Relaxed structures from a DFT study of NH3 adsorbed on Ru(0001) precovered with 1.9 (Cp) per nm²

They can include metastable forms and reference structures, such as a clean host or a free molecule. Learned potentials proposed many of the starting structures, and made any amorphous part.

A slab (C15H18NRu100), relaxed in rev-vdW-DF2 with the first 50 atoms held:
134
Lattice="13.5531 0 0 -6.7765 11.7373 0 0 0 22.5" pbc="T T F"
Ru 0 1.565 6
Ru 2.711 1.565 6
Ru 5.421 1.565 6
Ru 8.132 1.565 6
Ru 10.842 1.565 6
Ru -1.355 3.912 6
Ru 1.355 3.912 6
Ru 4.066 3.912 6
Ru 6.777 3.912 6
Ru 9.487 3.912 6
Ru -2.711 6.26 6
Ru 0 6.26 6
Ru 2.711 6.26 6
Ru 5.421 6.26 6
Ru 8.132 6.26 6
Ru -4.066 8.607 6
Ru -1.355 8.607 6
Ru 1.355 8.607 6
Ru 4.066 8.607 6
Ru 6.776 8.607 6
Ru -5.421 10.955 6
Ru -2.711 10.955 6
Ru 0 10.955 6
Ru 2.711 10.955 6
Ru 5.421 10.955 6
Ru 1.355 0.782 8.138
Ru 4.066 0.782 8.138
Ru 6.777 0.782 8.138
Ru 9.487 0.782 8.138
Ru 12.198 0.782 8.138
Ru 0 3.13 8.138
Ru 2.711 3.13 8.138
Ru 5.421 3.13 8.138
Ru 8.132 3.13 8.138
Ru 10.843 3.13 8.138
Ru -1.355 5.477 8.138
Ru 1.355 5.477 8.138
Ru 4.066 5.477 8.138
Ru 6.777 5.477 8.138
Ru 9.487 5.477 8.138
Ru -2.711 7.825 8.138
Ru 0 7.825 8.138
Ru 2.711 7.825 8.138
Ru 5.421 7.825 8.138
Ru 8.132 7.825 8.138
Ru -4.066 10.172 8.138
Ru -1.355 10.172 8.138
Ru 1.355 10.172 8.138
Ru 4.066 10.172 8.138
Ru 6.777 10.172 8.138
Ru -4.063 8.603 10.242
Ru -0.003 1.574 10.271
Ru 2.711 1.569 10.281
Ru 5.412 1.573 10.259
Ru 8.127 1.565 10.26
Ru 10.839 1.57 10.286
Ru -1.36 3.917 10.274
Ru 1.359 3.916 10.263
Ru 4.068 3.915 10.268
Ru 6.773 3.909 10.276
Ru 9.483 3.912 10.287
Ru -2.713 6.257 10.276
Ru -0.004 6.259 10.28
Ru 2.705 6.255 10.276
Ru 5.423 6.266 10.283
Ru 8.13 6.261 10.271
Ru -1.35 8.615 10.276
Ru 1.357 8.605 10.253
Ru 4.06 8.609 10.268
Ru 6.777 8.607 10.262
Ru -5.425 10.952 10.281
Ru -2.712 10.96 10.281
Ru 0.01 10.961 10.261
Ru 2.703 10.951 10.274
Ru 5.418 10.955 10.284
Ru 1.362 0.777 12.312
Ru 4.072 0.822 12.317
Ru 9.512 0.777 12.313
Ru 12.169 0.767 12.32
Ru 5.443 3.155 12.332
Ru 8.101 3.151 12.32
Ru -1.402 5.524 12.329
Ru 4.111 5.491 12.325
Ru 6.776 5.451 12.334
Ru 9.482 5.478 12.326
Ru -2.687 7.79 12.325
Ru 0.01 7.814 12.322
Ru 2.743 7.832 12.325
Ru 5.385 7.823 12.326
Ru -1.348 10.169 12.334
Ru 4.056 10.175 12.328
Ru 6.783 0.8 12.416
Ru 0.012 3.114 12.363
Ru 2.728 3.126 12.44
Ru 10.819 3.136 12.393
Ru 1.374 5.497 12.369
Ru 8.132 7.817 12.363
Ru -4.071 10.18 12.368
Ru 1.371 10.162 12.428
Ru 6.749 10.195 12.436
C 0.339 4.521 14.445
C -4.388 8.886 14.437
C 5.875 0.011 14.47
C 7.264 0.387 14.538
C 1.944 2.808 14.542
C 0.49 3.075 14.486
C 2.638 4.064 14.545
C 1.645 5.15 14.496
C 7.869 8.228 14.479
C 6.856 9.298 14.523
C 0.365 9.772 14.502
C -4.566 10.326 14.483
C -1.013 10.287 14.454
C -6.026 10.569 14.523
N 10.694 3.098 14.605
C 1.281 10.876 14.552
H -0.571 5.059 14.734
H -3.468 8.379 14.743
H 5.065 0.664 14.809
H 10.755 2.127 14.929
H 9.777 3.478 14.863
H 3.645 4.206 14.938
H 0.604 8.771 14.869
H 5.855 9.139 14.924
H 7.606 1.308 15.01
H 2.352 1.893 14.975
H -0.215 2.423 15.008
H 1.815 6.111 14.985
H 7.724 7.272 14.987
H -1.811 9.779 14.999
H 2.278 10.816 14.989
H -3.858 10.983 14.993
H -6.46 11.474 14.951
H 11.416 3.654 15.074

A slab (C15H18NRu100), relaxed in rev-vdW-DF2 with the first 50 atoms held:
134
Lattice="13.5531 0 0 -6.7765 11.7373 0 0 0 22.5" pbc="T T F"
Ru 0 1.565 6
Ru 2.711 1.565 6
Ru 5.421 1.565 6
Ru 8.132 1.565 6
Ru 10.842 1.565 6
Ru -1.355 3.912 6
Ru 1.355 3.912 6
Ru 4.066 3.912 6
Ru 6.777 3.912 6
Ru 9.487 3.912 6
Ru -2.711 6.26 6
Ru 0 6.26 6
Ru 2.711 6.26 6
Ru 5.421 6.26 6
Ru 8.132 6.26 6
Ru -4.066 8.607 6
Ru -1.355 8.607 6
Ru 1.355 8.607 6
Ru 4.066 8.607 6
Ru 6.776 8.607 6
Ru -5.421 10.955 6
Ru -2.711 10.955 6
Ru 0 10.955 6
Ru 2.711 10.955 6
Ru 5.421 10.955 6
Ru 1.355 0.782 8.138
Ru 4.066 0.782 8.138
Ru 6.777 0.782 8.138
Ru 9.487 0.782 8.138
Ru 12.198 0.782 8.138
Ru 0 3.13 8.138
Ru 2.711 3.13 8.138
Ru 5.421 3.13 8.138
Ru 8.132 3.13 8.138
Ru 10.843 3.13 8.138
Ru -1.355 5.477 8.138
Ru 1.355 5.477 8.138
Ru 4.066 5.477 8.138
Ru 6.777 5.477 8.138
Ru 9.487 5.477 8.138
Ru -2.711 7.825 8.138
Ru 0 7.825 8.138
Ru 2.711 7.825 8.138
Ru 5.421 7.825 8.138
Ru 8.132 7.825 8.138
Ru -4.066 10.172 8.138
Ru -1.355 10.172 8.138
Ru 1.355 10.172 8.138
Ru 4.066 10.172 8.138
Ru 6.777 10.172 8.138
Ru 8.138 6.253 10.242
Ru -0.01 1.571 10.254
Ru 2.706 1.567 10.262
Ru 5.42 1.568 10.265
Ru 8.135 1.566 10.274
Ru 10.84 1.562 10.278
Ru -1.356 3.911 10.296
Ru 1.354 3.906 10.278
Ru 4.072 3.92 10.27
Ru 6.779 3.912 10.288
Ru 9.486 3.905 10.278
Ru -2.706 6.26 10.27
Ru 0.001 6.258 10.267
Ru 2.709 6.265 10.257
Ru 5.423 6.263 10.271
Ru -4.07 8.612 10.282
Ru -1.349 8.604 10.261
Ru 1.354 8.603 10.268
Ru 4.061 8.606 10.278
Ru 6.769 8.607 10.27
Ru -5.43 10.961 10.287
Ru -2.718 10.969 10.277
Ru -0.005 10.951 10.266
Ru 2.705 10.954 10.287
Ru 5.421 10.958 10.27
Ru 12.191 0.745 12.323
Ru 6.809 0.792 12.329
Ru 9.471 0.764 12.333
Ru -0.017 3.142 12.327
Ru 5.455 3.123 12.333
Ru 8.113 3.101 12.329
Ru -1.336 5.452 12.319
Ru 1.372 5.488 12.322
Ru 4.032 5.51 12.321
Ru 9.5 5.461 12.321
Ru -2.7 7.803 12.349
Ru 2.699 7.818 12.325
Ru -4.096 10.182 12.313
Ru 1.388 10.182 12.323
Ru 4.046 10.19 12.333
Ru 6.752 10.196 12.326
Ru 1.343 0.784 12.445
Ru 4.063 0.784 12.367
Ru 10.831 3.119 12.396
Ru 2.706 3.16 12.361
Ru 6.777 5.467 12.378
Ru 0.015 7.811 12.436
Ru 5.391 7.845 12.434
Ru 8.121 7.827 12.357
Ru -1.338 10.175 12.365
C 3.732 2.308 14.444
C 7.73 6.425 14.429
C -2.332 9.292 14.435
C 2.135 0.584 14.544
C 3.59 0.86 14.483
C 1.439 1.841 14.539
C 2.428 2.928 14.5
C 6.397 5.853 14.489
C 5.453 6.989 14.533
C -0.855 7.474 14.54
C -2.283 7.837 14.476
C 7.645 7.881 14.469
C 6.206 8.21 14.522
C -0.072 8.673 14.549
C -0.989 9.827 14.495
N 10.806 3.019 14.609
H 4.655 2.82 14.739
H 8.624 5.878 14.745
H -3.22 9.858 14.732
H 0.434 1.974 14.94
H 11.129 2.094 14.914
H 9.846 3.151 14.944
H 2.247 3.907 14.946
H -0.504 6.517 14.928
H 4.449 6.903 14.95
H 5.832 9.153 14.925
H 4.31 0.251 15.031
H -2.141 3.742 15.011
H 6.197 4.909 15
H -3.043 7.254 15.002
H 8.385 8.478 15.008
H 0.936 8.742 14.956
H -0.737 10.78 14.961
H -5.055 11.422 15.003

A slab (C15H18NRu100), relaxed in rev-vdW-DF2 with the first 50 atoms held:
134
Lattice="13.5531 0 0 -6.7765 11.7373 0 0 0 22.5" pbc="T T F"
Ru 0 1.565 6
Ru 2.711 1.565 6
Ru 5.421 1.565 6
Ru 8.132 1.565 6
Ru 10.842 1.565 6
Ru -1.355 3.912 6
Ru 1.355 3.912 6
Ru 4.066 3.912 6
Ru 6.777 3.912 6
Ru 9.487 3.912 6
Ru -2.711 6.26 6
Ru 0 6.26 6
Ru 2.711 6.26 6
Ru 5.421 6.26 6
Ru 8.132 6.26 6
Ru -4.066 8.607 6
Ru -1.355 8.607 6
Ru 1.355 8.607 6
Ru 4.066 8.607 6
Ru 6.776 8.607 6
Ru -5.421 10.955 6
Ru -2.711 10.955 6
Ru 0 10.955 6
Ru 2.711 10.955 6
Ru 5.421 10.955 6
Ru 1.355 0.782 8.138
Ru 4.066 0.782 8.138
Ru 6.777 0.782 8.138
Ru 9.487 0.782 8.138
Ru 12.198 0.782 8.138
Ru 0 3.13 8.138
Ru 2.711 3.13 8.138
Ru 5.421 3.13 8.138
Ru 8.132 3.13 8.138
Ru 10.843 3.13 8.138
Ru -1.355 5.477 8.138
Ru 1.355 5.477 8.138
Ru 4.066 5.477 8.138
Ru 6.777 5.477 8.138
Ru 9.487 5.477 8.138
Ru -2.711 7.825 8.138
Ru 0 7.825 8.138
Ru 2.711 7.825 8.138
Ru 5.421 7.825 8.138
Ru 8.132 7.825 8.138
Ru -4.066 10.172 8.138
Ru -1.355 10.172 8.138
Ru 1.355 10.172 8.138
Ru 4.066 10.172 8.138
Ru 6.777 10.172 8.138
Ru 5.419 1.564 10.248
Ru 5.417 10.963 10.249
Ru -0.007 1.57 10.263
Ru 2.706 1.569 10.257
Ru 8.135 1.57 10.269
Ru 10.841 1.564 10.273
Ru -1.357 3.914 10.288
Ru 1.352 3.91 10.278
Ru 4.066 3.909 10.274
Ru 6.777 3.909 10.282
Ru 9.49 3.909 10.281
Ru -2.706 6.26 10.262
Ru -0.001 6.26 10.272
Ru 2.709 6.262 10.268
Ru 5.419 6.255 10.277
Ru 8.127 6.261 10.273
Ru -4.072 8.608 10.276
Ru -1.352 8.6 10.261
Ru 1.358 8.6 10.268
Ru 4.068 8.612 10.272
Ru 6.77 8.608 10.269
Ru -0.006 10.949 10.283
Ru -5.422 10.957 10.286
Ru -2.715 10.952 10.27
Ru 2.711 10.954 10.288
Ru 1.335 0.783 12.327
Ru 4.056 0.793 12.345
Ru 6.817 0.786 12.322
Ru 9.454 0.787 12.325
Ru 12.224 0.802 12.327
Ru -0.003 3.135 12.328
Ru 8.146 3.137 12.33
Ru -1.327 5.452 12.322
Ru 1.354 5.483 12.325
Ru 4.044 5.478 12.316
Ru 6.815 5.466 12.322
Ru 9.457 5.481 12.319
Ru 2.706 7.794 12.322
Ru 8.135 7.796 12.325
Ru -4.084 10.188 12.323
Ru 1.366 10.186 12.315
Ru 2.69 3.148 12.418
Ru 5.448 3.142 12.416
Ru 10.842 3.123 12.393
Ru -2.714 7.796 12.358
Ru 0.011 7.818 12.441
Ru 5.424 7.786 12.435
Ru -1.349 10.172 12.367
Ru 4.059 10.173 12.387
Ru 6.779 10.177 12.372
C -2.329 9.36 14.444
C 4.113 1.267 14.456
C 2.927 2.135 14.488
C 5.276 2.17 14.487
C 3.34 3.512 14.523
C 4.82 3.534 14.522
C -0.882 7.515 14.541
C -2.302 7.903 14.481
C 4.711 8.235 14.533
C 6.146 8.286 14.524
C -0.077 8.703 14.549
C 4.193 9.618 14.495
C 6.57 9.699 14.482
C -0.979 9.872 14.501
C 5.349 10.494 14.452
N 10.825 3.143 14.603
H -3.212 9.938 14.737
H 1.955 1.787 14.845
H 5.32 11.537 14.774
H 6.257 1.857 14.853
H 10.445 4.034 14.938
H -0.548 6.554 14.933
H 6.781 7.496 14.928
H 4.121 0.336 15.029
H 10.234 2.381 14.951
H 11.781 3.027 14.957
H 2.74 4.309 14.964
H 5.396 4.351 14.957
H -3.078 7.332 14.996
H 4.138 7.406 14.95
H 0.924 8.75 14.977
H 3.269 9.909 14.998
H 7.461 10.048 15.01
H -0.715 10.825 14.963

A slab (C15H18NRu100), relaxed in rev-vdW-DF2 with the first 50 atoms held:
134
Lattice="13.5531 0 0 -6.7765 11.7373 0 0 0 22.5" pbc="T T F"
Ru 0 1.565 6
Ru 2.711 1.565 6
Ru 5.421 1.565 6
Ru 8.132 1.565 6
Ru 10.842 1.565 6
Ru -1.355 3.912 6
Ru 1.355 3.912 6
Ru 4.066 3.912 6
Ru 6.777 3.912 6
Ru 9.487 3.912 6
Ru -2.711 6.26 6
Ru 0 6.26 6
Ru 2.711 6.26 6
Ru 5.421 6.26 6
Ru 8.132 6.26 6
Ru -4.066 8.607 6
Ru -1.355 8.607 6
Ru 1.355 8.607 6
Ru 4.066 8.607 6
Ru 6.776 8.607 6
Ru -5.421 10.955 6
Ru -2.711 10.955 6
Ru 0 10.955 6
Ru 2.711 10.955 6
Ru 5.421 10.955 6
Ru 1.355 0.782 8.138
Ru 4.066 0.782 8.138
Ru 6.777 0.782 8.138
Ru 9.487 0.782 8.138
Ru 12.198 0.782 8.138
Ru 0 3.13 8.138
Ru 2.711 3.13 8.138
Ru 5.421 3.13 8.138
Ru 8.132 3.13 8.138
Ru 10.843 3.13 8.138
Ru -1.355 5.477 8.138
Ru 1.355 5.477 8.138
Ru 4.066 5.477 8.138
Ru 6.777 5.477 8.138
Ru 9.487 5.477 8.138
Ru -2.711 7.825 8.138
Ru 0 7.825 8.138
Ru 2.711 7.825 8.138
Ru 5.421 7.825 8.138
Ru 8.132 7.825 8.138
Ru -4.066 10.172 8.138
Ru -1.355 10.172 8.138
Ru 1.355 10.172 8.138
Ru 4.066 10.172 8.138
Ru 6.777 10.172 8.138
Ru 5.418 1.564 10.247
Ru 5.417 10.961 10.25
Ru -0.008 1.57 10.264
Ru 2.706 1.57 10.257
Ru 8.135 1.57 10.269
Ru 10.84 1.564 10.273
Ru -1.358 3.914 10.288
Ru 1.351 3.91 10.279
Ru 4.065 3.909 10.274
Ru 6.777 3.909 10.282
Ru 9.49 3.909 10.281
Ru -2.707 6.26 10.262
Ru -0.001 6.261 10.272
Ru 2.708 6.263 10.268
Ru 5.419 6.256 10.277
Ru 8.127 6.261 10.273
Ru -4.073 8.608 10.275
Ru -1.352 8.6 10.261
Ru 1.358 8.601 10.267
Ru 4.069 8.612 10.274
Ru 6.771 8.607 10.266
Ru -0.006 10.949 10.284
Ru -5.421 10.958 10.283
Ru -2.715 10.952 10.27
Ru 2.711 10.954 10.289
Ru 1.333 0.783 12.326
Ru 4.054 0.793 12.344
Ru 6.816 0.787 12.322
Ru 9.452 0.789 12.325
Ru 12.223 0.801 12.327
Ru -0.004 3.136 12.328
Ru 8.145 3.137 12.33
Ru -1.328 5.452 12.321
Ru 1.352 5.484 12.325
Ru 4.043 5.479 12.316
Ru 6.815 5.466 12.322
Ru 9.456 5.482 12.32
Ru 2.707 7.795 12.322
Ru 8.135 7.796 12.326
Ru -4.087 10.187 12.323
Ru 1.365 10.187 12.315
Ru 2.689 3.149 12.42
Ru 5.447 3.141 12.415
Ru 10.842 3.123 12.394
Ru -2.715 7.796 12.36
Ru 0.009 7.819 12.441
Ru 5.423 7.787 12.434
Ru -1.351 10.173 12.365
Ru 4.054 10.174 12.399
Ru 6.778 10.177 12.363
C -2.339 9.351 14.444
C 4.095 1.267 14.456
C 2.918 2.15 14.49
C 5.268 2.156 14.485
C 3.349 3.521 14.524
C 4.828 3.525 14.521
C -0.876 7.519 14.542
C -2.299 7.895 14.484
C 4.723 8.202 14.535
C 6.154 8.327 14.518
C -0.081 8.713 14.546
C 4.139 9.56 14.505
C 6.509 9.758 14.475
C -0.993 9.875 14.498
C 5.245 10.492 14.458
N 10.83 3.142 14.603
H -3.226 9.923 14.736
H 6.246 1.831 14.847
H 5.169 11.531 14.787
H 1.944 1.813 14.85
H 10.563 4.071 14.943
H -0.533 6.562 14.937
H 6.832 7.567 14.91
H 4.093 0.336 15.029
H 10.15 2.456 14.95
H 11.766 2.91 14.954
H 2.758 4.326 14.963
H 5.415 4.334 14.959
H -3.072 7.318 14.998
H 4.196 7.347 14.96
H 0.92 8.769 14.973
H 3.193 9.802 14.993
H 7.377 10.146 15.014
H -0.737 10.829 14.962
